Relaxed structures: Fm-3m LiI(100) on F-43m TiCoSb(100)

2 cells of LiI(100) on 2 of TiCoSb(100), with [010] along [001]; the film is strained by −2.2% and −2.2% in the plane and +1.8% along its normal. The learned potential PET-MAD placed the film on the substrate, for up to three pairs of terminations. DFT then relaxed up to 6 Å on each side of the interface, with the rest of the substrate held and the rest of the film rigid, and the same atoms of each slab alone.

The interface (16 Co, 14 I, 14 Li, 16 Sb and 16 Ti atoms), relaxed in r2SCAN+rVV10:
76
Lattice="4.1292 4.1292 0 -4.1292 4.1292 0 0 0 56" pbc="T T F"
Co 0.001 6.198 6.661
Sb -0.003 0.21 7.693
Sb -0.001 3.927 7.699
Ti -1.872 6.199 7.948
Ti 1.872 6.199 7.946
Co -2.065 4.131 9.288
Co 2.064 4.13 9.288
Ti 0.001 0 10.697
Ti 0.001 4.132 10.697
Sb 2.065 2.064 10.768
Sb 2.061 6.194 10.767
Co 0 2.065 12.19
Co 0 6.194 12.19
Sb 0 0 13.65
Ti -2.065 2.065 13.65
Ti 2.065 2.065 13.65
Sb 0 4.129 13.65
Co -2.065 4.129 15.11
Co 2.065 4.129 15.11
Ti 0 0 16.57
Sb -2.065 2.065 16.57
Sb 2.065 2.065 16.57
Ti 0 4.129 16.57
Co 0 2.065 18.03
Co 0 6.194 18.03
Sb 0 0 19.49
Ti -2.065 2.065 19.49
Ti 2.065 2.065 19.49
Sb 0 4.129 19.49
Co -2.065 4.129 20.95
Co 2.065 4.129 20.95
Ti 0 0 22.409
Sb -2.065 2.065 22.409
Sb 2.065 2.065 22.409
Ti 0 4.129 22.409
Co 0 2.065 23.869
Co 0 6.194 23.869
Ti -2.057 2.064 25.338
Ti 2.056 2.064 25.338
Sb 0 4.133 25.315
Sb 0 8.254 25.315
Co -2.065 4.129 26.769
Co 2.064 4.129 26.769
Ti -0.001 0.072 28.213
Ti -0.001 4.056 28.213
Sb -1.962 6.193 28.28
Sb 1.959 6.193 28.279
Co -0.003 2.065 29.509
Li -1.958 6.193 31.154
Li 1.958 6.193 31.154
I 0.001 0.033 31.254
I 0.001 4.095 31.255
Li -0.004 0.021 34.347
Li -0.006 4.096 34.346
I -2.054 6.189 34.255
I 2.045 6.188 34.255
I -0.005 4.123 37.295
Li -2.069 6.188 37.295
Li 2.06 6.188 37.295
I -0.005 8.252 37.295
Li -0.005 4.123 40.333
I -2.069 6.188 40.333
I 2.06 6.188 40.333
Li -0.005 8.252 40.333
I -0.005 4.123 43.37
Li -2.069 6.188 43.37
Li 2.06 6.188 43.37
I -0.005 8.252 43.37
I 2.053 2.054 46.325
I 2.053 6.184 46.325
Li -0.009 4.124 46.501
Li 4.12 4.124 46.501
Li -2.059 2.059 49.138
Li -2.059 6.189 49.138
I 0.007 4.12 49.436
I 0.007 8.249 49.436

The strained slab of Fm-3m LiI(100) alone (14 I and 14 Li atoms), relaxed in r2SCAN+rVV10:
28
Lattice="4.1292 4.1292 0 -4.1292 4.1292 0 0 0 32" pbc="T T F"
I -0.006 4.114 6.889
I -0.003 8.246 6.888
Li -2.071 6.185 7.207
Li 2.057 6.182 7.209
Li -0.007 4.125 9.82
Li 4.12 4.12 9.819
I 2.052 2.053 10.012
I 2.059 6.183 10.013
Li 2.054 2.056 12.971
I -0.011 4.12 12.971
I 4.118 4.12 12.971
Li 2.054 6.185 12.971
I 2.054 2.056 16.008
Li -0.011 4.12 16.008
Li 4.118 4.12 16.008
I 2.054 6.185 16.008
Li 2.054 2.056 19.046
I -0.011 4.12 19.046
I 4.118 4.12 19.046
Li 2.054 6.185 19.046
I 2.047 2.051 22
I 2.047 6.181 22
Li -0.015 4.121 22.176
Li 4.114 4.121 22.176
Li -2.065 6.186 24.814
Li 2.064 6.186 24.814
I 0.001 4.117 25.111
I 0.001 8.246 25.111
